Relaxed surfaces of Ni3O5H4 (Pnma)

Miller indices refer to the conventional cell with roughly a = 10.2 Å, b = 3.0 Å, c = 14.4 Å. A slab's termination, or an adsorbate's site, needn't be the most stable one. Unless it was free, the lattice is the bulk crystal's, which may come from another functional.

A (101) slab (32 H, 24 Ni and 40 O atoms), relaxed in r2SCAN+U:
96
Lattice="3.061 0 0 0 17.6969 0 0 0 30.1626" pbc="T T F"
H 0.765 2.331 7.146
H 0.765 11.032 7.055
H 2.296 8.511 7.57
O 0.765 1.628 7.797
H 0.765 15.818 7.783
Ni 2.296 0.311 7.994
O 0.765 11.341 7.963
O 0.765 16.744 8.031
H 0.765 6.077 8.074
O 2.296 8.684 8.512
H 2.296 3.569 8.669
O 0.765 6.114 9.03
Ni 2.296 10.646 9.088
H 2.296 12.823 9.054
O 2.296 3.444 9.622
Ni 0.765 8.083 9.717
Ni 0.765 2.087 9.888
O 2.296 0.574 9.996
O 2.296 12.645 10.001
H 2.296 14.505 10.065
Ni 2.296 5.499 10.224
Ni 0.765 16.733 10.164
O 2.296 15.453 10.295
O 0.765 10.059 10.463
O 2.296 7.486 11.079
Ni 0.765 12.146 11.231
O 0.765 5.102 11.497
H 0.765 4.16 11.683
Ni 2.296 9.496 11.783
O 0.765 1.974 11.928
Ni 2.296 0.605 12.141
O 0.765 16.881 12.238
O 0.765 13.954 12.317
Ni 2.296 15.324 12.303
O 2.296 11.441 12.403
Ni 0.765 6.92 12.482
H 0.765 2.62 12.637
O 0.765 8.894 13.031
H 0.765 13.674 13.238
H 2.296 11.696 13.327
H 2.296 5.325 13.368
O 2.296 6.233 13.69
H 0.765 9.389 13.851
O 2.296 0.626 14.194
O 2.296 15.623 14.31
Ni 0.765 16.959 14.409
H 2.296 1.448 14.688
H 0.765 7.988 15.03
H 2.296 15.103 15.118
H 0.765 3.947 15.462
Ni 2.296 6.133 15.739
O 0.765 7.467 15.839
O 0.765 4.768 15.956
H 2.296 13.703 16.298
O 0.765 16.859 16.46
H 0.765 0.07 16.78
H 0.765 11.398 16.821
H 2.296 9.416 16.912
O 2.296 14.197 17.119
H 2.296 2.775 17.511
O 0.765 11.651 17.746
Ni 2.296 16.172 17.666
Ni 0.765 7.767 17.847
O 2.296 9.137 17.832
O 2.296 6.211 17.912
Ni 0.765 4.789 18.008
O 2.296 3.421 18.22
Ni 0.765 13.596 18.366
H 2.296 1.233 18.463
O 2.296 0.291 18.651
Ni 2.296 10.946 18.918
O 0.765 15.606 19.071
O 2.296 13.032 19.687
O 0.765 7.639 19.855
Ni 0.765 17.592 19.925
Ni 2.296 6.358 19.986
H 0.765 8.587 20.084
O 0.765 10.446 20.148
O 0.765 4.821 20.154
Ni 2.296 3.307 20.26
Ni 2.296 15.009 20.432
O 0.765 1.95 20.526
H 0.765 10.27 21.096
Ni 0.765 12.446 21.063
O 2.296 16.978 21.119
H 0.765 1.823 21.479
O 0.765 14.408 21.637
O 2.296 6.344 22.12
H 2.296 17.014 22.076
Ni 0.765 5.08 22.156
O 2.296 11.751 22.187
O 2.296 3.763 22.352
H 2.296 7.269 22.372
H 0.765 14.583 22.579
H 2.296 3.059 23.002
H 2.296 12.058 23.096

A (100) slab (32 H, 24 Ni and 40 O atoms), relaxed in r2SCAN+U with the first 66 atoms held:
96
Lattice="3.061 0 0 0 14.7574 0 0 0 36.3001" pbc="T T F"
O 2.296 3.801 11.672
H 0.765 6.697 11.874
Ni 2.296 0.044 12.072
O 2.296 11.358 12.405
O 0.765 1.257 12.728
O 0.765 6.282 12.738
H 2.296 8.684 12.847
H 2.296 10.489 12.819
Ni 0.765 12.422 13.215
Ni 2.296 5.043 13.318
H 0.765 1.306 13.686
H 0.765 3.11 13.714
O 2.296 8.636 13.805
O 2.296 13.661 13.795
O 0.765 3.98 14.128
Ni 0.765 7.422 14.461
H 2.296 14.075 14.659
O 0.765 11.18 14.861
O 2.296 6.15 15.21
Ni 2.296 9.922 15.427
H 0.765 11.734 15.648
H 2.296 3.023 15.769
Ni 0.765 4.835 15.989
O 0.765 8.608 16.206
O 2.296 3.578 16.556
H 0.765 0.682 16.757
Ni 2.296 7.335 16.955
O 2.296 10.778 17.289
O 0.765 1.097 17.621
O 0.765 6.121 17.611
H 2.296 11.647 17.702
H 2.296 13.452 17.731
Ni 0.765 9.714 18.098
Ni 2.296 2.336 18.202
H 0.765 4.269 18.598
H 0.765 6.073 18.569
O 2.296 8.475 18.679
O 2.296 13.5 18.689
O 0.765 3.399 19.011
Ni 0.765 14.714 19.345
H 2.296 8.061 19.543
O 0.765 10.956 19.744
O 2.296 1.229 20.094
Ni 2.296 12.214 20.311
H 0.765 10.402 20.532
H 2.296 4.356 20.652
Ni 0.765 2.544 20.873
O 0.765 13.529 21.09
O 2.296 3.801 21.439
H 0.765 6.697 21.641
Ni 2.296 0.044 21.839
O 2.296 11.358 22.173
O 0.765 1.257 22.495
O 0.765 6.282 22.505
H 2.296 8.684 22.614
H 2.296 10.489 22.586
Ni 0.765 12.422 22.982
Ni 2.296 5.043 23.086
H 0.765 1.306 23.453
H 0.765 3.11 23.481
O 2.296 8.636 23.573
O 2.296 13.661 23.562
O 0.765 3.98 23.895
Ni 0.765 7.422 24.229
H 2.296 14.075 24.427
O 0.765 11.18 24.628
H 0.765 0.522 7.111
O 0.765 1.136 7.846
H 2.296 12.889 8.236
Ni 2.296 2.192 8.541
O 2.296 13.53 8.95
H 0.765 4.328 8.987
O 0.765 3.382 9.143
Ni 0.765 14.635 9.594
O 0.765 11.207 9.718
H 0.765 10.289 9.995
O 2.296 1.257 10.322
Ni 2.296 12.193 10.545
H 2.296 4.419 10.935
Ni 0.765 2.529 11.115
O 0.765 13.592 11.359
O 2.296 6.213 24.941
Ni 2.296 9.907 25.185
H 0.765 11.797 25.365
Ni 0.765 4.814 25.755
O 0.765 8.636 25.978
H 2.296 2.91 26.305
O 2.296 3.828 26.583
Ni 2.296 7.256 26.706
O 2.296 10.76 27.157
H 2.296 11.706 27.314
O 0.765 6.152 27.35
Ni 0.765 9.57 27.759
H 0.765 5.511 28.064
O 2.296 8.515 28.454
H 2.296 7.9 29.189

A (101) slab (64 H, 48 Ni and 80 O atoms), relaxed in r2SCAN+U:
192
Lattice="6.122 0 0 0 17.6969 0 0 0 30.1626" pbc="T T F"
H 0.773 2.359 7.124
H 3.834 2.36 7.126
H 0.771 11.166 7.065
H 3.833 11.929 7.496
H 2.363 8.613 7.561
H 5.303 8.613 7.561
H 0.773 15.842 7.729
H 3.834 15.84 7.743
O 0.773 1.649 7.768
O 3.834 1.649 7.768
O 3.833 11.024 7.814
Ni 2.303 0.335 7.958
Ni 5.365 0.335 7.958
O 0.772 11.428 7.988
O 0.773 16.764 7.989
O 3.834 16.766 7.987
H 0.773 6.116 8.064
H 3.833 6.107 8.065
O 2.301 8.676 8.515
O 5.366 8.676 8.515
H 2.302 3.59 8.653
H 5.366 3.59 8.653
O 0.772 6.11 9.022
O 3.833 6.116 9.023
H 2.007 12.78 9.047
H 5.663 12.778 9.046
Ni 2.311 10.629 9.08
Ni 5.354 10.629 9.079
O 2.303 3.451 9.605
O 5.364 3.451 9.605
Ni 0.772 8.077 9.703
Ni 3.833 8.082 9.709
Ni 0.773 2.095 9.861
Ni 3.834 2.095 9.861
O 2.302 0.578 9.961
O 5.365 0.578 9.961
O 2.265 12.66 9.969
O 5.403 12.66 9.969
H 2.324 14.506 10.018
H 5.344 14.505 10.018
Ni 0.773 16.735 10.121
Ni 3.834 16.742 10.123
Ni 2.303 5.503 10.212
Ni 5.364 5.503 10.212
O 2.307 15.455 10.246
O 5.361 15.455 10.246
O 0.772 10.067 10.456
O 3.833 10.072 10.458
O 2.302 7.491 11.073
O 5.364 7.491 11.073
Ni 0.772 12.146 11.246
Ni 3.834 12.133 11.188
O 0.772 5.106 11.487
O 3.833 5.106 11.487
H 0.772 4.163 11.671
H 3.833 4.163 11.671
Ni 2.302 9.496 11.778
Ni 5.365 9.496 11.777
O 0.773 1.972 11.9
O 3.834 1.971 11.9
Ni 2.303 0.604 12.106
Ni 5.365 0.604 12.106
O 0.773 16.877 12.196
O 3.834 16.877 12.197
O 0.773 13.96 12.301
O 3.834 13.95 12.252
Ni 2.304 15.325 12.256
Ni 5.363 15.325 12.255
O 2.318 11.445 12.391
O 5.349 11.445 12.391
Ni 0.772 6.922 12.473
Ni 3.833 6.921 12.473
H 0.773 2.616 12.61
H 3.835 2.616 12.61
O 0.772 8.899 13.026
O 3.833 8.895 13.024
H 0.773 13.712 13.23
H 3.834 13.667 13.172
H 2.342 11.705 13.313
H 5.325 11.704 13.313
H 2.301 5.326 13.355
H 5.365 5.326 13.356
O 2.303 6.233 13.679
O 5.364 6.234 13.679
H 0.769 9.395 13.846
H 3.836 9.387 13.846
O 2.303 0.616 14.158
O 5.365 0.616 14.158
O 2.305 15.614 14.267
O 5.362 15.614 14.267
Ni 0.773 16.948 14.371
Ni 3.834 16.951 14.371
H 2.301 1.435 14.656
H 5.366 1.435 14.656
H 0.78 7.987 15.023
H 3.828 7.986 15.023
H 2.31 15.094 15.075
H 5.358 15.093 15.075
H 0.771 3.948 15.443
H 3.836 3.948 15.443
Ni 2.304 6.129 15.728
Ni 5.365 6.132 15.727
O 0.775 7.466 15.832
O 3.832 7.465 15.832
O 0.772 4.767 15.941
O 3.835 4.767 15.941
H 2.3 13.692 16.253
H 5.368 13.685 16.253
O 0.773 16.846 16.419
O 3.835 16.847 16.42
H 0.772 0.057 16.742
H 3.836 0.057 16.743
H 0.813 11.376 16.786
H 3.795 11.375 16.786
H 2.304 9.413 16.927
H 5.365 9.368 16.868
O 2.304 14.185 17.075
O 5.365 14.181 17.073
H 2.304 2.768 17.489
H 5.365 2.767 17.488
Ni 2.304 16.159 17.626
Ni 5.365 16.158 17.626
O 0.788 11.635 17.708
O 3.82 11.635 17.708
Ni 0.774 7.755 17.843
Ni 3.833 7.755 17.843
O 2.304 9.13 17.846
O 5.365 9.12 17.798
O 2.304 6.202 17.902
O 5.365 6.203 17.903
Ni 0.773 4.779 17.993
Ni 3.835 4.779 17.992
O 2.304 3.412 18.199
O 5.365 3.411 18.199
Ni 0.772 13.584 18.322
Ni 3.835 13.584 18.321
H 2.304 1.22 18.427
H 5.365 1.22 18.428
O 2.304 0.277 18.612
O 5.365 0.277 18.612
Ni 2.304 10.947 18.911
Ni 5.365 10.934 18.852
O 0.773 15.589 19.026
O 3.835 15.589 19.025
O 2.304 13.008 19.641
O 5.365 13.013 19.642
O 0.777 7.625 19.853
O 3.831 7.625 19.853
Ni 0.774 17.577 19.887
Ni 3.834 17.577 19.887
Ni 2.304 6.338 19.976
Ni 5.365 6.345 19.978
O 0.772 4.805 20.138
O 3.835 4.805 20.138
H 0.794 8.574 20.081
H 3.814 8.575 20.081
O 0.735 10.42 20.129
O 3.873 10.42 20.129
Ni 2.304 3.288 20.238
Ni 5.365 3.288 20.237
Ni 2.304 14.998 20.389
Ni 5.365 15.003 20.395
O 0.774 1.933 20.494
O 3.834 1.932 20.494
Ni 0.782 12.451 21.019
Ni 3.825 12.451 21.019
H 0.476 10.3 21.052
H 4.133 10.301 21.052
O 2.304 16.964 21.076
O 5.365 16.97 21.077
H 0.772 1.793 21.446
H 3.836 1.793 21.445
O 0.771 14.404 21.584
O 3.837 14.404 21.584
H 2.304 16.973 22.033
H 5.365 16.964 22.035
Ni 0.773 5.049 22.141
Ni 3.835 5.049 22.141
O 2.304 6.314 22.112
O 5.365 6.316 22.11
O 5.365 11.652 22.11
O 2.304 3.734 22.33
O 5.365 3.734 22.331
O 2.304 12.055 22.284
H 2.304 7.24 22.356
H 5.365 7.238 22.37
H 0.834 14.467 22.538
H 3.774 14.467 22.538
H 2.304 11.15 22.601
H 2.304 3.023 22.973
H 5.365 3.024 22.975
H 5.365 11.913 23.033
